Relaxed structures: amorphous Si95B5 oxynitride with 35% N

A learned potential made each cell by melting and quenching, and DFT then relaxed it at 0 K.

A cell of the glass, with its volume free (B2N22O40Si35), relaxed in r2SCAN+rVV10:
99
Lattice="10.8933 0 0 0 10.8933 0 0 0 10.8933" pbc="T T T"
Si 2.64 7.379 0.009
Si 10.211 7.569 0.119
O 9.616 6.14 0.579
Si 9.694 10.353 0.61
O 10.658 3.964 1.012
N 9.685 8.74 1.273
Si 4.784 2.707 1.428
O 4.599 4.326 1.413
O 3.192 6.729 1.394
Si 7.594 3.465 1.561
Si 2.163 1.21 1.66
O 6.364 2.441 1.803
O 9.69 0.323 1.98
O 1.757 10.547 2.148
Si 3.898 5.534 2.227
N 3.679 1.708 2.266
O 7.29 4.811 2.353
O 7.443 7.348 2.392
N 0.807 1.99 2.465
Si 10.708 3.383 2.486
O 8.867 2.841 2.597
Si 8.667 8.397 2.64
O 2.622 4.717 2.86
Si 10.731 0.763 3.106
O 5.128 6.133 3.145
O 7.824 9.75 3.061
Si 6.78 6.097 3.19
O 5.498 10.873 3.209
Si 4.183 0.882 3.717
Si 2.057 10.001 3.707
O 9.589 7.863 3.873
O 1.952 8.403 3.851
N 0.104 4.248 3.954
Si 6.594 10.086 4.048
Si 8.463 2.286 4.203
Si 1.79 4.655 4.23
O 0.461 10.539 4.24
N 9.835 1.401 4.422
N 3.11 10.876 4.526
O 4.734 2.129 4.6
O 7.381 6.027 4.674
O 7.161 1.538 4.769
O 8.541 3.656 4.996
N 2.159 6.039 5.147
Si 1.885 7.693 5.343
O 2.453 3.682 5.4
Si 10.289 0.198 5.536
Si 10.025 4.132 5.461
Si 9.745 8.258 5.466
N 6.414 9.573 5.553
Si 5.858 2.068 5.716
N 9.224 9.88 5.671
O 0.382 8.032 5.895
O 6.041 3.562 6.247
Si 8.023 6.206 6.189
Si 2.658 4.972 6.424
N 9.653 5.536 6.358
N 2.995 8.266 6.419
N 8.445 7.784 6.481
Si 7.768 9.367 6.502
N 10.681 3.335 6.83
O 10.795 0.701 6.95
O 5.658 1.041 6.928
O 6.736 5.864 7.127
B 3.941 8.119 7.246
Si 5.753 4.621 7.448
N 4.031 4.937 7.538
Si 10.697 4.883 7.712
N 1.522 5.222 7.695
Si 10.433 2.026 7.867
N 7.784 9.936 8.133
O 4.834 7.956 8.184
Si 5.228 0.955 8.505
O 3.785 1.733 8.539
N 8.836 1.946 8.551
O 6.469 4.012 8.788
Si 2.792 5.068 8.811
Si 7.984 0.506 9.048
O 0.602 1.798 9.088
O 4.898 10.366 9.059
N 10.069 4.744 9.196
N 6.595 1.463 9.393
Si 7.537 2.922 9.376
Si 4.997 8.849 9.56
Si 7.993 9.012 9.596
O 2.989 6.341 9.739
O 9.296 8.008 9.684
O 2.652 3.798 9.786
Si 3.207 2.301 9.943
O 6.506 8.433 10.067
B 0.867 1.023 10.179
N 8.382 10.471 10.465
O 3.714 8.592 10.553
O 0.089 10.885 10.648
Si 9.659 4.654 10.744
O 4.575 2.341 10.787
N 2.102 1.354 10.857
N 8.186 3.63 10.883
O 0.994 7.643 10.885

A cell of the glass, with its volume free (B2N22O42Si36), relaxed in r2SCAN+rVV10:
102
Lattice="11.034 0 0 0 11.034 0 0 0 11.034" pbc="T T T"
Si 9.395 2.315 0.03
B 7.358 6.059 0.069
N 9.821 8.091 0.146
O 6.496 5 0.234
Si 5.889 8.644 0.172
O 3.156 9.893 0.294
Si 5.319 0.725 0.414
N 10.052 0.792 0.382
N 7.133 7.475 0.504
Si 0.218 8.925 0.519
Si 6.733 3.433 0.76
Si 0.431 4.515 0.775
Si 2.959 7.048 0.928
N 1.47 0.809 1.032
O 8.269 2.95 0.995
N 2.198 4.28 1.032
O 4.618 7.74 0.971
N 6.04 10.204 1.04
N 1.577 7.991 1.234
Si 8.604 8.004 1.355
Si 2.856 -0.001 1.481
O 4.179 0.944 1.576
Si 10.961 0.562 1.912
O 10.509 4.669 2.044
N 11.033 9.82 1.994
O 6.204 3.484 2.286
O 8.106 9.225 2.292
N 3.493 6.259 2.405
O 9.121 6.905 2.419
Si 5.03 7.036 2.546
Si 2.887 4.635 2.65
Si 1.365 9.045 2.645
Si 6.589 9.702 2.647
O 2.634 10.077 2.8
N 10.764 1.617 3.104
Si 9.62 5.525 3.064
O 5.618 8.441 3.126
O 6.028 5.949 3.17
O 8.283 4.727 3.426
Si 6.705 4.488 3.453
O 1.573 4.492 3.552
O 3.974 3.868 3.654
O 1.025 8.265 3.977
O 6.689 10.629 3.971
O 10.53 5.777 4.375
Si 10.084 1.47 4.559
O 9.171 0.115 4.675
Si 0.916 5.158 4.842
O 8.926 2.624 4.878
N 6.33 3.744 4.952
Si 4.588 3.468 5.145
Si 7.712 10.861 5.234
N 2 6.321 5.505
Si 1.21 7.862 5.499
Si 7.59 2.855 5.723
O 0.209 1.539 5.765
O 6.888 1.244 5.927
N 4.292 2.019 5.964
O 0.653 4.097 5.994
O 10.835 7.613 6.266
O 2.087 8.963 6.285
O 7.821 9.75 6.382
N 3.94 4.469 6.466
Si 3.283 6.016 6.594
Si 0.783 2.681 6.7
Si 5.408 1.187 6.911
O 8.065 3.294 7.212
O 5.385 10.638 7.394
N 9.134 0.775 7.47
O 2.192 2.578 7.491
Si 3.814 3.09 7.603
N 3.702 7.196 7.61
Si 2.567 8.42 7.767
Si 8.718 10.259 7.787
Si 10.726 7.913 7.86
O 10.703 2.966 8.015
O 10.028 9.328 7.969
Si 9.012 2.243 8.069
N 5.263 2.242 8.23
O 1.193 7.877 8.487
O 2.925 9.791 8.583
Si 6.156 9.806 8.578
O 9.952 6.76 8.706
N 7.667 9.893 9.057
O 1.042 1.427 9.447
Si 0.614 3.008 9.437
O 1.607 4.28 9.401
N 4.009 3.652 9.506
O 8.657 2.436 9.614
B 5.1 2.705 9.613
N 5.175 8.931 9.68
Si 3.814 9.981 9.876
O 4.585 0.373 10.007
Si 9.938 6.607 10.314
O 0.614 9.91 10.307
Si 2.886 4.567 10.413
O 3.121 6.2 10.584
Si 0.558 0.469 10.654
O 8.606 5.732 10.663
N 10.76 3.324 10.827
N 5.842 2.299 10.882
O 0.217 5.891 10.927

A cell of the glass, with its volume free (B2N22O40Si35), relaxed in r2SCAN+rVV10:
99
Lattice="10.9185 0 0 0 10.9185 0 0 0 10.9185" pbc="T T T"
Si 3.032 1.254 0.085
O 7.989 0.567 0.347
N 1.135 8.452 0.301
O 10.317 10.117 0.329
O 9.39 7.752 0.849
Si 1.109 10.124 0.755
N 9.374 3.894 0.93
Si 0.102 4.521 0.906
O 4.895 5.093 0.927
O 3.628 8.867 0.921
O 2.111 2.204 0.985
Si 4.729 10.041 1.17
Si 9.243 0.161 1.298
N 4.075 0.698 1.448
O 0.077 5.986 1.707
N 10.227 1.438 1.757
B 9.847 2.867 1.984
Si 1.023 1.701 2.131
O 6.772 4.033 2.228
Si 8.334 4.39 2.217
Si 9.744 6.877 2.181
O 1.276 10.861 2.16
N 0.504 3.409 2.326
O 5.754 9.525 2.309
Si 5.267 4.531 2.402
N 8.633 9.992 2.446
O 8.422 6.004 2.502
O 4.372 3.203 2.631
Si 3.915 1.686 2.862
Si 7.031 10.046 3.135
N 9.113 3.356 3.32
O 6.769 0.711 3.47
O 2.33 1.774 3.517
O 5.051 5.559 3.682
N 10.064 7.799 3.662
Si 10.662 3.79 3.809
Si 9.164 9.247 3.91
O 0.021 5.309 4.263
N 4.415 1.152 4.477
N 7.481 9.119 4.506
Si 6.12 1.241 4.851
O 0.349 2.793 4.942
Si 10.328 6.638 4.935
Si 2.85 1.335 5.178
O 6.574 2.763 5.179
Si 4.564 5.73 5.249
O 3.006 6.232 5.239
O 9.521 10.291 5.151
O 1.67 0.235 5.5
O 8.909 6.145 5.605
O 4.596 4.253 5.927
Si 7.987 10.054 5.873
Si 2.236 7.367 6.109
N 6.754 0.324 6.193
N 0.549 6.994 6.196
O 9.241 3.536 6.419
O 5.418 6.593 6.373
Si 10.773 3.045 6.465
Si 5.951 3.513 6.479
N 3.131 8.609 6.532
N 2.69 1.962 6.849
Si 8.671 5.008 6.785
Si 1.375 0.833 7.011
O 0.748 4.27 7.028
N 7.041 4.695 7.111
O 10.902 1.636 7.237
O 8.494 9.284 7.202
Si 0.349 5.786 7.476
Si 5.847 0.742 7.632
N 5.261 2.375 7.559
Si 6.242 6.079 7.738
O 4.566 10.654 7.721
O 9.703 5.647 7.92
Si 3.923 9.126 7.877
O 1.449 10.654 8.145
Si 3.631 2.671 8.175
O 1.519 6.251 8.463
N 7.408 7.103 8.469
O 5.201 8.313 8.484
Si 8.521 8.403 8.538
O 3.124 4.139 8.696
O 6.866 0.704 8.888
O 5.384 5.55 9.06
O 10.03 8.234 9.189
N 2.877 9.067 9.237
B 2.088 10.235 9.262
Si 6.394 8.044 9.541
O 3.644 1.815 9.613
Si 2.183 5.21 9.607
N 7.628 9.192 9.782
Si 7.051 10.716 10.194
N 3.203 6.466 10.368
N 1.945 0.048 10.502
N 1.022 4.511 10.493
Si 4.837 6.041 10.546
Si 2.757 8.091 10.642
Si 10.412 8.435 10.749
O 5.561 10.311 10.719
O 5.804 7.332 10.865

A cell of the glass, with its volume free (B2N22O42Si36), relaxed in r2SCAN+rVV10:
102
Lattice="10.7516 0 0 0 10.7516 0 0 0 10.7516" pbc="T T T"
Si 1.949 2.91 0.075
N 3.364 3.822 0.414
O 6.08 4.341 0.445
O 9.595 1.808 0.524
N 9.221 8.129 0.481
O 1.416 7.94 0.582
N 0.427 10.396 0.583
O 7.934 10.423 0.83
O 3.011 10.556 0.847
Si 8.087 1.303 0.888
N 8.546 5.099 0.893
Si 8.155 6.806 1.043
Si 0.106 8.765 1.095
O 1.358 2.083 1.347
Si 4.753 7.655 1.34
Si 0.054 1.131 1.373
O 3.607 6.48 1.426
N 6.342 6.829 1.569
Si 3.274 4.887 1.823
Si 6.034 5.132 1.966
O 7.887 1.839 2.392
Si 3.429 10.391 2.386
N 4.476 8.955 2.544
N 1.948 4.521 2.638
O 4.684 4.651 2.638
Si 8.663 4.803 2.551
N 8.885 6.627 2.843
N 0.1 8.693 2.816
O 4.279 0.962 2.905
N 10.336 0.865 2.993
O 7.12 4.484 2.968
O 2.084 10.387 3.34
N 9.558 3.736 3.475
Si 9.081 1.974 3.569
Si 0.467 10.244 3.606
Si 10.387 7.297 3.719
O 6.952 8.669 3.696
B 5.093 0.99 4.001
Si 5.398 9.046 4.011
Si 7.952 7.499 4.119
Si 1.784 4.727 4.227
N 0.482 5.981 4.357
O 5.563 2.149 4.591
O 5.444 10.562 4.594
Si 10.259 4.585 4.82
O 7.091 6.35 4.825
N 8.372 1.737 5.036
N 9.343 7.949 4.97
O 0.006 10.139 5.143
Si 6.991 2.533 5.244
O 0.797 3.69 5.174
O 3.09 4.586 5.222
O 4.826 8.187 5.266
O 9.227 5.135 5.944
Si 7.635 5.439 6.031
Si 9.864 9.137 6.08
N 6.937 3.909 6.177
Si 3.146 3.811 6.64
O 2.714 9.096 6.593
Si 4.103 8.275 6.706
O 8.507 9.843 6.712
O 2.614 2.311 6.91
O 4.673 3.854 7.139
O 3.851 6.754 7.194
O 0.246 8.72 7.191
N 6.779 6.082 7.407
O 1.09 0.353 7.463
Si 6.08 4.478 7.557
Si 1.559 9.574 7.635
O 2.398 4.679 7.804
O 4.964 8.995 7.87
Si 1.511 1.8 8.003
O 0.228 2.813 8.016
N 9.073 7.34 8.004
O 6.915 0.826 8.149
B 9.989 6.441 8.113
Si 7.879 10.269 8.123
O 0.071 5.487 8.288
Si 3.272 5.879 8.416
Si 7.529 7.131 8.538
O 6.69 3.992 8.971
Si 10.596 4.011 9.025
N 7.108 8.794 9.179
O 9.074 10.322 9.247
O 4.537 5.264 9.261
O 2.288 6.753 9.309
N 2.119 9.467 9.267
O 4.875 2.468 9.441
O 9.033 4.028 9.359
Si 5.997 1.276 9.545
Si 5.286 9.231 9.471
N 2 1.582 9.663
O 7.474 6.306 9.973
N 5.325 10.691 10.139
Si 4.753 3.901 10.191
Si 7.715 4.59 10.162
Si 2.588 8.067 10.184
O 0.817 3.965 10.299
Si 1.916 0.007 10.405
Si 8.395 9.39 10.417
N 4.331 8.17 10.481
O 7.125 1.973 10.551

A cell of the glass, with its volume free (B2N22O40Si35), relaxed in r2SCAN+rVV10:
99
Lattice="10.9526 0 0 0 10.9526 0 0 0 10.9526" pbc="T T T"
O 1.19 1.389 0.051
N 2.551 6.139 0.061
N 5.177 7.032 0.266
Si 10.585 1.645 0.504
Si 5.171 2.943 0.484
N 5.455 9.858 0.734
Si 6.111 5.758 0.755
Si 7.029 10.172 0.793
O 0.101 5.345 0.86
O 3.831 2.188 1.031
N 3.093 8.513 0.992
O 6.482 2.188 1.058
O 5.232 4.456 1.103
O 10.178 0.19 1.21
B 2.496 7.128 1.21
Si 4.8 8.444 1.256
O 7.525 6.109 1.405
N 10.147 2.84 1.482
Si 10.63 4.26 2.03
N 7.671 0.1 2.125
Si 6.62 1.39 2.475
O 2.125 6.727 2.481
O 9.737 7.6 2.465
Si 9.34 0.186 2.595
Si 3.842 1.796 2.63
Si 8.611 6.39 2.576
O 5.252 7.95 2.717
O 5.145 0.859 2.879
O 1.051 4.285 2.95
O 9.435 5.053 2.897
O 2.638 0.966 3.304
O 4.172 3.249 3.264
O 7.087 2.406 3.64
Si 1.77 5.557 3.61
O 9.838 1.314 3.701
O 5.698 5.597 3.706
N 7.744 7.336 3.766
Si 6.067 7.199 3.881
Si 9.228 8.289 3.903
N 9.604 9.927 3.867
Si 4.622 4.464 4.231
O 3.231 9.564 4.539
N 3.18 5.241 4.58
Si 2.61 0.142 4.733
Si 10.321 0.239 4.849
N 0.909 5.933 5.091
Si 6.547 2.493 5.163
O 5.453 7.942 5.185
O 9.866 7.689 5.265
N 1.033 0.263 5.368
O 5.436 3.681 5.423
O 5.888 1.071 5.558
Si 4.009 8.553 5.574
O 3.528 0.919 5.844
Si 10.347 6.236 5.787
O 9.079 5.183 5.885
Si 2.404 5.812 5.998
O 7.8 2.848 6.075
O 9.88 0.731 6.368
B 4.782 0.994 6.373
N 3.142 7.281 6.425
Si 0.491 1.072 6.85
Si 8.393 4.078 6.882
O 0.911 2.648 6.968
O 4.104 9.433 6.967
O 2.41 4.784 7.27
O 10.7 6.424 7.364
O 5.023 1.181 7.703
Si 3.058 8.396 7.722
O 1.51 8.882 7.693
O 9.546 3.486 7.834
N 7.172 4.73 7.993
Si 1.744 3.539 8.083
N 0.819 0.418 8.394
Si 10.293 7.234 8.656
N 10.091 8.954 8.67
N 2.728 2.374 8.836
Si 0.642 9.738 8.761
Si 4.213 1.57 9.037
Si 5.745 4.406 8.999
O 4.516 5.499 9.026
N 8.582 7.092 9.172
Si 8.019 5.509 9.313
N 3.553 8.16 9.307
Si 10.095 3.487 9.363
N 0.75 4.167 9.377
Si 8.672 8.762 9.545
Si 1.902 1.056 9.61
N 5.25 2.895 9.709
N 3.4 0.157 9.831
O 0.383 6.841 9.78
O 9.898 1.998 9.955
O 9.152 4.646 10.028
Si 3.923 6.668 10.075
O 6.688 5.164 10.245
O 1.362 9.582 10.215
Si 3.005 9.44 10.423
Si 1.005 5.512 10.505
N 8.074 9.781 10.573

A cell of the glass, with its volume free (BN21O40Si35), relaxed in r2SCAN+rVV10:
97
Lattice="10.6751 0 0 0 10.6751 0 0 0 10.6751" pbc="T T T"
N 9.132 0.506 0.111
O 7.214 2.536 0.083
Si 7.495 7.372 0.148
Si 10.5 7.623 0.078
O 3.785 9.83 0.06
Si 3.897 1.83 0.216
O 3.432 7.361 0.44
N 9.085 6.882 0.673
Si 2.033 6.68 0.804
Si 8.159 1.574 0.966
O 3.563 3.237 0.977
Si 2.052 3.839 1.081
B 4.564 10.184 1.146
Si 10.161 10.275 1.158
N 4.602 0.916 1.461
O 2.267 5.351 1.637
O 0.865 7.634 1.572
O 5.302 9.281 1.826
O 0.344 0.734 1.945
O 7.205 0.651 1.938
N 7.016 7.439 1.887
N 8.982 2.582 2.12
O 1.092 3.183 2.21
Si 8.485 6.54 2.269
O 9.69 9.261 2.31
O 7.928 5.021 2.508
Si 5.854 1.228 2.623
Si 10.599 2.154 2.601
Si 0.102 8.212 2.994
Si 6.002 8.354 2.97
Si 7.909 3.527 3.085
N 6.348 2.767 3.346
N 9.702 6.934 3.442
O 4.683 7.824 3.814
O 5.23 0.349 3.854
O 2.244 0.862 3.925
N 1.257 8.757 3.948
O 10.365 2.089 4.202
O 6.926 8.921 4.254
Si 3.773 0.692 4.548
Si 1.68 10.139 4.691
O 8.466 3.9 4.766
Si 5.549 3.041 4.902
O 7.676 6.507 4.935
O 4.155 2.224 5.009
Si 9.241 7.048 5.074
Si 4.006 8.355 5.228
N 5.611 4.743 5.289
N 3.28 9.902 5.309
Si 9.86 2.938 5.457
O 9.467 8.584 5.58
Si 7.25 5.137 5.682
O 0.472 3.755 5.945
N 3.245 6.958 5.944
Si 6.78 9.155 5.896
O 0.607 10.531 5.906
O 7.295 0.002 6.136
O 6.52 2.472 6.071
O 3.194 4.317 6.082
Si 4.282 5.525 6.202
O 9.863 6.066 6.196
N 5.251 8.638 6.381
O 9.058 2.015 6.497
Si 10.519 9.305 6.633
Si 7.549 1.453 6.767
Si 1.793 4.1 6.876
O 0.893 8.146 7.055
O 7.494 8.315 7.144
N 7.658 5.251 7.309
Si 2.141 7.147 7.343
Si 9.281 5.694 7.722
N 5.086 6.092 7.652
O 1.988 2.781 7.817
N 1.707 5.534 7.813
Si 4.8 7.8 7.81
N 9.548 9.822 8.009
O 7.24 1.516 8.352
N 3.158 8.044 8.405
Si 8.459 8.546 8.398
Si 6.409 5.394 8.494
O 9.32 7.169 8.533
N 9.972 4.569 8.664
O 6.007 3.901 8.89
O 0.303 1.219 8.997
Si 0.745 5.099 9.236
Si 1.489 2.295 9.286
O 5.35 8.305 9.303
Si 6.378 2.431 9.378
Si 10.092 10.62 9.425
O 4.938 1.785 9.651
O 6.857 6.209 9.843
Si 3.824 8.423 9.932
O 7.781 8.702 9.877
O 2.503 1.395 10.185
N 1.359 3.768 10.192
N 0.977 6.537 10.155
N 0.057 9.333 10.477
